Relaxed structures from a DFT study of the etch step (*Ge)(*GeH)GeF2 + HF(g) → (*Ge)GeF3 + *GeH2 (HF breaking the Ge-Ge chain bond; once the site has reacted with 1 HF) on Ge(110), with one H on each top Ge atom

They can include metastable forms, forms that only their symmetry keeps from distorting, and reference structures, such as a clean host or a free molecule. Many lattices were held, and may come from another functional. Learned potentials proposed many of the starting structures, and made any amorphous part.

A slab (3 F, 60 Ge and 25 H atoms), relaxed in r2SCAN+rVV10 with the first 24 atoms held:
88
Lattice="11.9997 0 0 0 11.3135 0 0 0 27.5" pbc="T T F"
H 2 0.518 6
H 6 0.518 6
H 10 0.518 6
H 0 3.724 6
H 4 3.724 6
H 8 3.724 6
H 2 6.175 6
H 6 6.175 6
H 10 6.175 6
H 0 9.381 6
H 4 9.381 6
H 8 9.381 6
Ge 2 1.414 7.253
Ge 6 1.414 7.253
Ge 10 1.414 7.253
Ge 0 2.828 7.253
Ge 4 2.828 7.253
Ge 8 2.828 7.253
Ge 2 7.071 7.253
Ge 6 7.071 7.253
Ge 10 7.071 7.253
Ge 0 8.485 7.253
Ge 4 8.485 7.253
Ge 8 8.485 7.253
Ge 6.002 0.001 9.249
Ge 9.993 0.007 9.239
Ge 0.005 4.239 9.234
Ge 4.008 4.243 9.234
Ge 8.001 4.238 9.245
Ge 2.003 5.658 9.235
Ge 6.006 5.658 9.238
Ge 10.005 5.652 9.234
Ge 4.004 9.905 9.233
Ge 8.002 9.899 9.245
Ge 11.987 9.909 9.229
Ge 1.998 11.305 9.231
Ge 2.004 1.394 11.228
Ge 0.009 2.812 11.22
Ge 3.991 2.822 11.226
Ge 8.006 2.812 11.244
Ge 1.985 7.12 11.193
Ge 6.017 7.076 11.228
Ge 10.011 7.057 11.229
Ge 4.013 8.49 11.223
Ge 8.021 8.484 11.245
Ge 11.987 8.517 11.23
Ge 6.001 1.41 11.263
Ge 10.005 1.396 11.252
Ge 3.937 4.323 13.144
Ge 2.028 0.002 13.245
Ge 0.026 4.234 13.196
Ge 7.969 4.235 13.233
Ge 10.011 5.609 13.203
Ge 1.96 5.731 13.174
Ge 5.974 5.661 13.217
Ge 6.007 11.236 13.227
Ge 8.033 9.835 13.291
Ge 0.009 9.908 13.251
Ge 3.993 9.856 13.252
Ge 10.003 11.312 13.269
Ge 2.074 1.44 15.216
Ge 10.104 1.446 15.24
Ge 0.082 2.834 15.183
Ge 5.988 7.031 15.222
Ge 10.031 6.997 15.181
Ge 1.988 7.09 15.203
Ge 4.006 8.442 15.237
Ge 11.982 8.454 15.207
Ge 8.107 2.846 15.252
Ge 3.764 3.169 15.251
Ge 8.027 8.346 15.251
Ge 6.456 1.025 15.382
H 5.234 2.785 15.541
F 7.61 11.211 16.125
H 0.082 3.749 16.433
H 3.392 4.17 16.359
H 10.089 6.081 16.429
H 1.952 6.154 16.432
H 2.097 0.586 16.5
H 10.152 0.586 16.517
H 8.098 3.772 16.503
H 5.949 6.092 16.451
H 11.942 9.345 16.472
H 4.007 9.365 16.475
F 5.216 0.701 16.585
H 8.1 9.084 16.593
H 6.744 3.789 17.536
F 5.953 3.893 18.016

A slab (3 F, 60 Ge and 25 H atoms), relaxed in r2SCAN+rVV10 with the first 24 atoms held:
88
Lattice="11.9997 0 0 0 11.3135 0 0 0 27.5" pbc="T T F"
H 2 0.518 6
H 6 0.518 6
H 10 0.518 6
H 0 3.724 6
H 4 3.724 6
H 8 3.724 6
H 2 6.175 6
H 6 6.175 6
H 10 6.175 6
H 0 9.381 6
H 4 9.381 6
H 8 9.381 6
Ge 2 1.414 7.253
Ge 6 1.414 7.253
Ge 10 1.414 7.253
Ge 0 2.828 7.253
Ge 4 2.828 7.253
Ge 8 2.828 7.253
Ge 2 7.071 7.253
Ge 6 7.071 7.253
Ge 10 7.071 7.253
Ge 0 8.485 7.253
Ge 4 8.485 7.253
Ge 8 8.485 7.253
Ge 2.011 0.001 9.23
Ge 0 4.235 9.228
Ge 7.988 4.234 9.234
Ge 2.001 5.644 9.226
Ge 5.998 5.659 9.24
Ge 9.998 5.65 9.227
Ge 0.006 9.92 9.22
Ge 4.005 9.906 9.238
Ge 7.993 9.907 9.24
Ge 9.994 11.309 9.228
Ge 5.999 0.016 9.291
Ge 4.011 4.229 9.25
Ge 2.009 1.385 11.24
Ge 9.991 1.392 11.227
Ge 0.004 2.786 11.196
Ge 8.012 2.837 11.244
Ge 1.978 7.08 11.195
Ge 5.994 7.075 11.234
Ge 10.026 7.119 11.174
Ge 0.011 8.532 11.213
Ge 3.986 8.473 11.216
Ge 7.995 8.489 11.229
Ge 3.99 2.825 11.269
Ge 6 1.424 11.358
Ge 8.076 4.36 13.14
Ge 10.085 5.692 13.115
Ge 9.985 0.004 13.245
Ge 0.008 4.213 13.151
Ge 3.996 4.287 13.22
Ge 1.975 5.649 13.157
Ge 6.018 5.68 13.232
Ge 11.992 9.906 13.245
Ge 2 0.003 13.266
Ge 3.919 9.78 13.281
Ge 8.048 9.811 13.298
Ge 5.963 11.129 13.312
H 6.821 2.154 14.681
Ge 11.962 2.839 15.148
Ge 8.066 2.949 15.073
Ge 10.075 6.979 15.146
Ge 1.95 1.462 15.226
Ge 9.967 1.471 15.192
Ge 1.941 6.993 15.167
Ge 0.003 8.444 15.193
Ge 3.721 3.122 15.334
Ge 6.023 7.047 15.256
Ge 3.946 8.331 15.262
Ge 8.094 8.344 15.26
Ge 5.836 0.211 15.821
H 5.102 2.631 15.797
H 7.794 3.71 16.371
H 11.968 3.766 16.388
H 3.283 4.175 16.372
H 10.132 6.011 16.352
H 1.843 6.073 16.404
H 1.839 0.605 16.499
H 9.937 0.619 16.478
H 6.017 6.071 16.458
H 3.774 9.215 16.508
H 8.353 9.196 16.514
H 11.995 9.321 16.468
F 6.137 9.919 16.456
F 4.323 0.421 16.665
F 6.934 1.04 16.895

A slab (3 F, 60 Ge and 25 H atoms), relaxed in r2SCAN+rVV10 with the first 24 atoms held:
88
Lattice="11.9997 0 0 0 11.3135 0 0 0 27.5" pbc="T T F"
H 2 0.518 6
H 6 0.518 6
H 10 0.518 6
H 0 3.724 6
H 4 3.724 6
H 8 3.724 6
H 2 6.175 6
H 6 6.175 6
H 10 6.175 6
H 0 9.381 6
H 4 9.381 6
H 8 9.381 6
Ge 2 1.414 7.253
Ge 6 1.414 7.253
Ge 10 1.414 7.253
Ge 0 2.828 7.253
Ge 4 2.828 7.253
Ge 8 2.828 7.253
Ge 2 7.071 7.253
Ge 6 7.071 7.253
Ge 10 7.071 7.253
Ge 0 8.485 7.253
Ge 4 8.485 7.253
Ge 8 8.485 7.253
Ge 9.992 0.006 9.238
Ge 0.001 4.237 9.233
Ge 4.007 4.243 9.232
Ge 8 4.235 9.248
Ge 2 5.656 9.234
Ge 6.006 5.658 9.239
Ge 10.002 5.65 9.233
Ge 4.008 9.905 9.233
Ge 8.002 9.898 9.247
Ge 11.986 9.911 9.227
Ge 2 11.302 9.229
Ge 6.003 0.004 9.254
Ge 2.003 1.391 11.226
Ge 0.007 2.808 11.219
Ge 3.991 2.819 11.221
Ge 8.005 2.81 11.249
Ge 1.979 7.128 11.185
Ge 6.018 7.077 11.23
Ge 10.006 7.058 11.226
Ge 4.011 8.491 11.225
Ge 11.98 8.52 11.226
Ge 6.001 1.405 11.28
Ge 10.002 1.39 11.257
Ge 8.021 8.488 11.252
Ge 3.924 4.344 13.117
Ge 0.022 4.24 13.186
Ge 7.975 4.221 13.243
Ge 10.004 5.609 13.197
Ge 1.948 5.745 13.164
Ge 5.98 5.654 13.212
Ge 2.021 11.31 13.242
Ge 10.003 0.005 13.285
Ge 8.037 9.83 13.309
Ge 0.002 9.903 13.254
Ge 3.986 9.852 13.261
Ge 6.006 11.228 13.253
Ge 2.065 1.446 15.204
Ge 10.108 1.465 15.25
Ge 0.084 2.851 15.18
Ge 3.787 3.137 15.187
Ge 5.988 7.018 15.221
Ge 10.033 6.985 15.185
Ge 1.986 7.081 15.206
Ge 4.007 8.431 15.243
Ge 11.98 8.446 15.211
H 5.26 2.653 15.276
Ge 8.136 2.892 15.296
Ge 8.028 8.334 15.266
Ge 6.518 1.06 15.376
F 7.628 11.199 16.118
H 0.098 3.77 16.425
H 3.604 4.078 16.391
H 1.957 6.123 16.42
H 5.946 6.072 16.445
H 10.098 6.061 16.427
H 2.105 0.602 16.496
H 10.177 0.6 16.523
H 8.06 3.79 16.537
H 11.942 9.339 16.475
H 4.013 9.354 16.483
H 8.091 9.065 16.612
F 5.339 0.809 16.714
H 5.464 2.058 17.783
F 5.639 2.902 18.158

A slab (3 F, 60 Ge and 25 H atoms), relaxed in r2SCAN+rVV10 with the first 24 atoms held:
88
Lattice="11.9997 0 0 0 11.3135 0 0 0 27.5" pbc="T T F"
H 2 0.518 6
H 6 0.518 6
H 10 0.518 6
H 0 3.724 6
H 4 3.724 6
H 8 3.724 6
H 2 6.175 6
H 6 6.175 6
H 10 6.175 6
H 0 9.381 6
H 4 9.381 6
H 8 9.381 6
Ge 2 1.414 7.253
Ge 6 1.414 7.253
Ge 10 1.414 7.253
Ge 0 2.828 7.253
Ge 4 2.828 7.253
Ge 8 2.828 7.253
Ge 2 7.071 7.253
Ge 6 7.071 7.253
Ge 10 7.071 7.253
Ge 0 8.485 7.253
Ge 4 8.485 7.253
Ge 8 8.485 7.253
Ge 6.001 0.001 9.247
Ge 9.991 0.007 9.239
Ge 0.001 4.238 9.233
Ge 4.003 4.242 9.235
Ge 7.998 4.238 9.246
Ge 1.998 5.658 9.235
Ge 6.003 5.658 9.238
Ge 10.002 5.652 9.234
Ge 4.004 9.904 9.232
Ge 8.001 9.897 9.246
Ge 11.986 9.91 9.228
Ge 1.999 11.304 9.232
Ge 2 1.394 11.229
Ge 0.005 2.812 11.22
Ge 3.989 2.818 11.225
Ge 8 2.813 11.244
Ge 1.976 7.119 11.193
Ge 6.011 7.076 11.229
Ge 10.004 7.056 11.229
Ge 4.005 8.49 11.225
Ge 8.016 8.484 11.249
Ge 11.98 8.519 11.23
Ge 5.999 1.405 11.264
Ge 9.999 1.398 11.251
Ge 3.925 4.313 13.146
Ge 2.024 0.006 13.247
Ge 0.019 4.232 13.198
Ge 7.968 4.216 13.245
Ge 5.971 5.64 13.205
Ge 10.001 5.604 13.201
Ge 1.954 5.729 13.173
Ge 0.002 9.917 13.247
Ge 3.991 9.866 13.25
Ge 6.007 11.243 13.236
Ge 9.997 0.012 13.275
Ge 8.033 9.841 13.293
Ge 2.056 1.438 15.223
Ge 10.074 1.458 15.248
Ge 0.062 2.83 15.185
Ge 10.034 6.991 15.182
Ge 1.977 7.093 15.199
Ge 5.984 7.056 15.179
Ge 3.99 8.453 15.236
Ge 11.974 8.462 15.201
Ge 8.09 2.875 15.295
Ge 3.741 3.173 15.26
Ge 8.036 8.351 15.253
Ge 6.457 1.043 15.386
H 5.206 2.834 15.606
F 7.593 11.208 16.122
H 3.313 4.199 16.328
H 0.076 3.754 16.428
H 5.951 6.134 16.439
H 10.093 6.08 16.434
H 1.944 6.168 16.436
H 2.081 0.576 16.501
H 10.143 0.584 16.516
H 8.065 3.791 16.527
H 11.938 9.346 16.471
H 4.015 9.363 16.484
F 5.192 0.701 16.559
H 8.081 9.076 16.603
H 5.84 4.803 17.498
F 5.808 4.018 17.997

A slab (3 F, 60 Ge and 25 H atoms), relaxed in r2SCAN+rVV10 with the first 24 atoms held:
88
Lattice="11.9997 0 0 0 11.3135 0 0 0 27.5" pbc="T T F"
H 2 0.518 6
H 6 0.518 6
H 10 0.518 6
H 0 3.724 6
H 4 3.724 6
H 8 3.724 6
H 2 6.175 6
H 6 6.175 6
H 10 6.175 6
H 0 9.381 6
H 4 9.381 6
H 8 9.381 6
Ge 2 1.414 7.253
Ge 6 1.414 7.253
Ge 10 1.414 7.253
Ge 0 2.828 7.253
Ge 4 2.828 7.253
Ge 8 2.828 7.253
Ge 2 7.071 7.253
Ge 6 7.071 7.253
Ge 10 7.071 7.253
Ge 0 8.485 7.253
Ge 4 8.485 7.253
Ge 8 8.485 7.253
Ge 6.001 0.001 9.249
Ge 9.991 0.007 9.238
Ge 0 4.237 9.233
Ge 4.005 4.242 9.235
Ge 7.998 4.237 9.247
Ge 1.998 5.656 9.234
Ge 6.003 5.658 9.238
Ge 10.002 5.651 9.233
Ge 4.005 9.903 9.234
Ge 8.002 9.897 9.247
Ge 11.986 9.91 9.228
Ge 1.999 11.303 9.231
Ge 2.003 1.393 11.228
Ge 0.006 2.81 11.219
Ge 3.989 2.821 11.227
Ge 8.002 2.81 11.246
Ge 1.976 7.121 11.189
Ge 6.012 7.076 11.229
Ge 10.004 7.057 11.228
Ge 4.004 8.489 11.225
Ge 8.016 8.485 11.25
Ge 11.98 8.519 11.229
Ge 5.998 1.405 11.267
Ge 10.001 1.395 11.253
Ge 3.925 4.323 13.143
Ge 2.024 0.006 13.247
Ge 0.02 4.236 13.192
Ge 7.964 4.231 13.235
Ge 10.004 5.607 13.2
Ge 1.953 5.735 13.17
Ge 5.966 5.655 13.212
Ge 6.002 11.229 13.23
Ge 9.996 0.004 13.275
Ge 8.032 9.833 13.3
Ge 0.003 9.914 13.25
Ge 3.984 9.855 13.257
Ge 2.063 1.445 15.22
Ge 10.09 1.455 15.246
Ge 0.07 2.839 15.183
Ge 5.984 7.026 15.217
Ge 10.03 6.994 15.181
Ge 1.98 7.089 15.202
Ge 4.001 8.439 15.243
Ge 11.976 8.457 15.204
Ge 8.092 2.851 15.263
Ge 3.755 3.175 15.253
Ge 8.024 8.34 15.256
Ge 6.449 1.023 15.381
H 5.228 2.801 15.528
F 7.594 11.206 16.131
H 0.075 3.761 16.427
H 3.384 4.178 16.359
H 1.938 6.149 16.429
H 5.947 6.086 16.445
H 10.096 6.076 16.428
H 2.087 0.589 16.504
H 10.145 0.591 16.522
H 8.076 3.779 16.512
H 11.936 9.345 16.472
H 4.007 9.36 16.483
F 5.207 0.71 16.584
H 8.092 9.075 16.6
H 6.685 3.833 17.568
F 5.884 3.937 18.028

A slab (3 F, 60 Ge and 25 H atoms), relaxed in r2SCAN+rVV10 with the first 24 atoms held:
88
Lattice="11.9997 0 0 0 11.3135 0 0 0 27.5" pbc="T T F"
H 2 0.518 6
H 6 0.518 6
H 10 0.518 6
H 0 3.724 6
H 4 3.724 6
H 8 3.724 6
H 2 6.175 6
H 6 6.175 6
H 10 6.175 6
H 0 9.381 6
H 4 9.381 6
H 8 9.381 6
Ge 2 1.414 7.253
Ge 6 1.414 7.253
Ge 10 1.414 7.253
Ge 0 2.828 7.253
Ge 4 2.828 7.253
Ge 8 2.828 7.253
Ge 2 7.071 7.253
Ge 6 7.071 7.253
Ge 10 7.071 7.253
Ge 0 8.485 7.253
Ge 4 8.485 7.253
Ge 8 8.485 7.253
Ge 9.99 0.008 9.237
Ge 0.003 4.236 9.233
Ge 4.007 4.241 9.232
Ge 7.999 4.234 9.248
Ge 10.003 5.648 9.231
Ge 2 5.656 9.233
Ge 6.006 5.658 9.239
Ge 4.007 9.903 9.235
Ge 7.999 9.901 9.246
Ge 11.984 9.914 9.226
Ge 2 11.302 9.23
Ge 5.999 0.008 9.258
Ge 2.005 1.393 11.226
Ge 0.008 2.808 11.219
Ge 3.99 2.825 11.226
Ge 8.005 2.809 11.249
Ge 1.975 7.136 11.176
Ge 6.018 7.077 11.229
Ge 10.007 7.053 11.224
Ge 4.011 8.492 11.229
Ge 8.023 8.483 11.245
Ge 11.977 8.522 11.224
Ge 6.002 1.405 11.289
Ge 10.003 1.391 11.254
Ge 3.9 4.377 13.106
Ge 0.018 4.239 13.188
Ge 7.971 4.215 13.245
Ge 10 5.606 13.198
Ge 5.978 5.651 13.209
Ge 1.926 5.767 13.161
Ge 2.024 11.307 13.239
Ge 10.011 0.002 13.277
Ge 8.05 9.823 13.299
Ge 0.009 9.898 13.254
Ge 3.997 9.856 13.263
Ge 6.027 11.218 13.258
H 5.248 2.511 14.916
Ge 3.812 3.084 15.125
Ge 2.054 1.437 15.205
Ge 10.112 1.454 15.245
Ge 0.08 2.85 15.183
Ge 5.994 7.021 15.212
Ge 10.043 6.981 15.186
Ge 1.988 7.088 15.21
Ge 4.013 8.435 15.243
Ge 11.981 8.453 15.222
Ge 8.131 2.865 15.287
Ge 8.039 8.325 15.252
Ge 6.46 1.079 15.381
F 7.557 11.194 16.193
H 0.09 3.766 16.431
H 3.905 3.916 16.417
H 1.971 6.109 16.409
H 5.958 6.081 16.441
H 10.096 6.068 16.435
H 2.119 0.604 16.501
H 10.179 0.584 16.514
H 8.069 3.772 16.527
H 11.928 9.348 16.482
H 4.028 9.355 16.485
H 8.107 9.041 16.605
F 5.268 0.887 16.663
H 8.228 11.018 17.687
F 8.723 10.883 18.472

A slab (3 F, 60 Ge and 25 H atoms), relaxed in r2SCAN+rVV10 with the first 24 atoms held:
88
Lattice="11.9997 0 0 0 11.3135 0 0 0 27.5" pbc="T T F"
H 2 0.518 6
H 6 0.518 6
H 10 0.518 6
H 0 3.724 6
H 4 3.724 6
H 8 3.724 6
H 2 6.175 6
H 6 6.175 6
H 10 6.175 6
H 0 9.381 6
H 4 9.381 6
H 8 9.381 6
Ge 2 1.414 7.253
Ge 6 1.414 7.253
Ge 10 1.414 7.253
Ge 0 2.828 7.253
Ge 4 2.828 7.253
Ge 8 2.828 7.253
Ge 2 7.071 7.253
Ge 6 7.071 7.253
Ge 10 7.071 7.253
Ge 0 8.485 7.253
Ge 4 8.485 7.253
Ge 8 8.485 7.253
Ge 9.987 0.003 9.231
Ge 0 4.233 9.228
Ge 4.012 4.235 9.234
Ge 2.001 5.649 9.226
Ge 9.999 5.643 9.227
Ge 6.003 5.659 9.24
Ge 4.006 9.905 9.239
Ge 7.996 9.905 9.239
Ge 11.992 9.923 9.218
Ge 2.006 11.309 9.228
Ge 6 0.012 9.292
Ge 7.99 4.228 9.253
Ge 2.01 1.395 11.224
Ge 9.99 1.386 11.241
Ge 3.987 2.84 11.246
Ge 11.996 2.788 11.197
Ge 1.968 7.119 11.172
Ge 6.008 7.074 11.234
Ge 10.023 7.08 11.196
Ge 4.001 8.481 11.222
Ge 8.015 8.474 11.217
Ge 11.985 8.538 11.212
Ge 8.011 2.826 11.276
Ge 5.998 1.426 11.356
Ge 3.926 4.365 13.142
Ge 1.915 5.693 13.115
Ge 2.014 0.006 13.239
Ge 11.994 4.213 13.153
Ge 8.01 4.285 13.23
Ge 5.988 5.68 13.233
Ge 10.028 5.652 13.159
Ge 0.002 9.918 13.24
Ge 9.991 0.013 13.271
Ge 3.94 9.8 13.287
Ge 8.075 9.785 13.281
Ge 6.019 11.12 13.294
H 5.227 2.202 14.736
Ge 0.047 2.833 15.149
Ge 3.938 2.964 15.088
Ge 1.921 6.982 15.144
Ge 2.044 1.468 15.189
Ge 10.046 1.471 15.235
Ge 10.065 7.004 15.165
Ge 0.001 8.456 15.186
Ge 5.981 7.047 15.256
Ge 3.905 8.341 15.258
Ge 8.057 8.337 15.261
Ge 8.305 3.159 15.363
Ge 6.112 0.192 15.796
H 6.942 2.73 15.903
H 8.823 4.23 16.334
H 4.165 3.742 16.393
H 0.046 3.765 16.385
H 1.856 6.017 16.354
H 10.173 6.096 16.411
H 2.072 0.61 16.472
H 10.152 0.605 16.503
H 5.987 6.071 16.459
H 3.643 9.204 16.505
H 8.233 9.223 16.505
H 0.008 9.331 16.462
F 5.868 9.9 16.452
F 7.636 0.45 16.605
F 5.013 1.002 16.882

A slab (3 F, 60 Ge and 25 H atoms), relaxed in r2SCAN+rVV10 with the first 24 atoms held:
88
Lattice="11.9997 0 0 0 11.3135 0 0 0 27.5" pbc="T T F"
H 2 0.518 6
H 6 0.518 6
H 10 0.518 6
H 0 3.724 6
H 4 3.724 6
H 8 3.724 6
H 2 6.175 6
H 6 6.175 6
H 10 6.175 6
H 0 9.381 6
H 4 9.381 6
H 8 9.381 6
Ge 2 1.414 7.253
Ge 6 1.414 7.253
Ge 10 1.414 7.253
Ge 0 2.828 7.253
Ge 4 2.828 7.253
Ge 8 2.828 7.253
Ge 2 7.071 7.253
Ge 6 7.071 7.253
Ge 10 7.071 7.253
Ge 0 8.485 7.253
Ge 4 8.485 7.253
Ge 8 8.485 7.253
Ge -0.001 4.233 9.232
Ge 4.007 4.233 9.239
Ge 7.99 4.234 9.237
Ge 2 5.65 9.229
Ge 5.998 5.661 9.24
Ge 9.998 5.65 9.228
Ge 0.002 9.925 9.213
Ge 4.01 9.902 9.246
Ge 7.992 9.903 9.246
Ge 2.012 11.309 9.229
Ge 9.991 11.308 9.228
Ge 6 0.015 9.28
Ge 2.006 1.373 11.243
Ge 9.995 1.374 11.24
Ge 0.002 2.779 11.2
Ge 3.988 2.808 11.234
Ge 8.012 2.81 11.231
Ge 1.978 7.119 11.177
Ge 6.001 7.083 11.23
Ge 10.024 7.12 11.175
Ge 0.001 8.544 11.206
Ge 6.001 1.403 11.344
Ge 3.999 8.498 11.251
Ge 8.003 8.498 11.251
Ge 3.94 4.332 13.127
Ge 8.069 4.334 13.122
Ge 1.938 5.693 13.126
Ge 10.072 5.694 13.123
Ge 0.004 4.216 13.152
Ge 6.004 5.648 13.198
Ge 3.97 9.819 13.327
Ge 8.029 9.818 13.328
Ge 11.998 9.89 13.255
Ge 6 11.199 13.335
Ge 2.008 11.297 13.27
Ge 9.99 11.299 13.268
H 5.031 2.213 14.945
H 6.972 2.21 14.914
Ge 8.246 3.043 15.142
Ge 1.95 1.449 15.22
Ge 10.043 1.452 15.218
Ge 11.997 2.852 15.162
Ge 3.744 3.047 15.155
Ge 1.954 6.984 15.168
Ge 6.002 6.98 15.223
Ge 10.05 6.981 15.165
Ge 0.001 8.426 15.21
Ge 3.968 8.312 15.269
Ge 8.037 8.31 15.269
Ge 6.001 0.706 15.727
F 7.398 11.138 16.327
F 4.599 11.155 16.34
H 11.998 3.78 16.401
H 3.912 3.87 16.44
H 8.066 3.858 16.423
H 1.887 6.012 16.371
H 6.001 6.015 16.433
H 10.118 6.007 16.367
H 1.968 0.632 16.525
H 10.021 0.636 16.524
H 0 9.312 16.477
H 3.881 9.064 16.603
H 8.129 9.057 16.606
F 6.021 1.861 17.049

A slab (3 F, 60 Ge and 25 H atoms), relaxed in r2SCAN+rVV10 with the first 24 atoms held:
88
Lattice="11.9997 0 0 0 11.3135 0 0 0 27.5" pbc="T T F"
H 2 0.518 6
H 6 0.518 6
H 10 0.518 6
H 0 3.724 6
H 4 3.724 6
H 8 3.724 6
H 2 6.175 6
H 6 6.175 6
H 10 6.175 6
H 0 9.381 6
H 4 9.381 6
H 8 9.381 6
Ge 2 1.414 7.253
Ge 6 1.414 7.253
Ge 10 1.414 7.253
Ge 0 2.828 7.253
Ge 4 2.828 7.253
Ge 8 2.828 7.253
Ge 2 7.071 7.253
Ge 6 7.071 7.253
Ge 10 7.071 7.253
Ge 0 8.485 7.253
Ge 4 8.485 7.253
Ge 8 8.485 7.253
Ge 2.015 0.003 9.232
Ge 0.002 4.233 9.229
Ge 7.988 4.235 9.235
Ge 2.001 5.645 9.229
Ge 10 5.647 9.223
Ge 5.995 5.658 9.24
Ge 0.009 9.922 9.218
Ge 4.007 9.904 9.241
Ge 7.995 9.907 9.238
Ge 9.996 11.31 9.228
Ge 6.001 0.014 9.29
Ge 4.009 4.226 9.255
Ge 2.012 1.384 11.246
Ge 9.992 1.395 11.225
Ge 0.007 2.787 11.199
Ge 8.014 2.839 11.245
Ge 1.975 7.079 11.201
Ge 5.989 7.075 11.234
Ge 10.028 7.118 11.167
Ge 0.011 8.537 11.212
Ge 3.982 8.476 11.224
Ge 7.997 8.481 11.221
Ge 3.992 2.825 11.279
Ge 6.005 1.425 11.353
Ge 8.074 4.364 13.141
Ge 10.085 5.692 13.109
Ge 9.98 0.008 13.242
Ge 0.004 4.212 13.155
Ge 3.997 4.283 13.234
Ge 1.975 5.648 13.165
Ge 6.015 5.681 13.233
Ge 11.995 9.921 13.241
Ge 2.006 0.014 13.28
Ge 3.929 9.792 13.289
Ge 8.062 9.796 13.286
Ge 5.99 11.122 13.295
H 6.749 2.25 14.776
Ge 8.051 2.984 15.099
Ge 10.085 6.979 15.139
Ge 1.931 1.477 15.243
Ge 9.929 1.47 15.193
Ge 11.929 2.836 15.155
Ge 1.939 7.01 15.167
Ge 0.002 8.459 15.184
Ge 6.023 7.047 15.258
Ge 3.951 8.339 15.267
Ge 8.1 8.336 15.257
Ge 3.672 3.171 15.374
Ge 5.891 0.204 15.793
H 5.024 2.748 15.963
H 3.128 4.262 16.32
H 10.151 6.014 16.348
H 7.863 3.776 16.393
H 11.929 3.77 16.389
H 1.826 6.111 16.418
F 4.33 0.424 16.541
H 1.822 0.614 16.512
H 9.899 0.611 16.476
H 6.016 6.07 16.46
H 3.781 9.213 16.52
H 8.363 9.197 16.505
H 11.99 9.33 16.463
F 6.153 9.921 16.463
F 6.926 1.045 16.917
